Relaxed structures: P-4m2 InGaSb2(112) [zincblende (110)] on Fm-3m ZrO2(110)

1 cell of InGaSb2(112) on 3 of ZrO2(110), with [1-10] along [1-1-2]; the film is strained by −1.0% and −1.8% in the plane and +1.0% along its normal. The learned potential PET-MAD placed the film on the substrate, for up to three pairs of terminations. DFT then relaxed up to 6 Å on each side of the interface, with the rest of the substrate held and the rest of the film rigid, and the same atoms of each slab alone.

The strained slab of P-4m2 InGaSb2(112) [zincblende (110)] alone (10 Ga, 10 In and 20 Sb atoms), relaxed in r2SCAN+rVV10:
40
Lattice="3.5926 5.0807 0 -7.1852 5.0807 0 0 0 34.56" pbc="T T F"
Sb -0.019 3.795 6.724
Sb -3.547 5.988 6.907
In -4.583 8.485 7.583
Ga -1.039 6.011 7.682
In -0.693 2.587 9.206
Ga -4.328 5.118 9.315
Sb -3.49 2.599 9.351
Sb -6.973 5.03 9.487
Sb -3.493 6.373 11.534
Sb 0.2 3.697 11.662
In -0.71 6.321 11.662
Ga -4.339 8.885 11.659
Sb -7.075 5.095 13.809
Ga -0.712 2.53 13.891
In -4.298 5.083 13.892
Sb -3.359 2.469 13.974
Sb 0.139 3.804 16.072
Sb -3.33 6.259 16.237
Ga -0.683 6.32 16.154
In -4.269 8.873 16.155
Sb -3.424 2.513 18.335
In -0.647 2.502 18.418
Ga -4.246 5.03 18.417
Sb -6.894 4.968 18.5
Sb -3.395 6.303 20.598
In -0.618 6.292 20.681
Ga -4.217 8.82 20.68
Sb 0.321 3.678 20.763
Ga -0.596 2.448 22.943
Sb -6.959 5.013 22.861
In -4.182 5.001 22.944
Sb -3.243 2.387 23.026
Sb 0.263 3.768 25.082
Sb -3.203 6.229 25.25
Ga -0.556 6.281 25.261
In -4.127 8.877 25.309
Ga -4.405 4.589 26.904
In -0.865 2.081 26.962
Sb 0.036 7.311 27.659
Sb -3.246 9.895 27.826
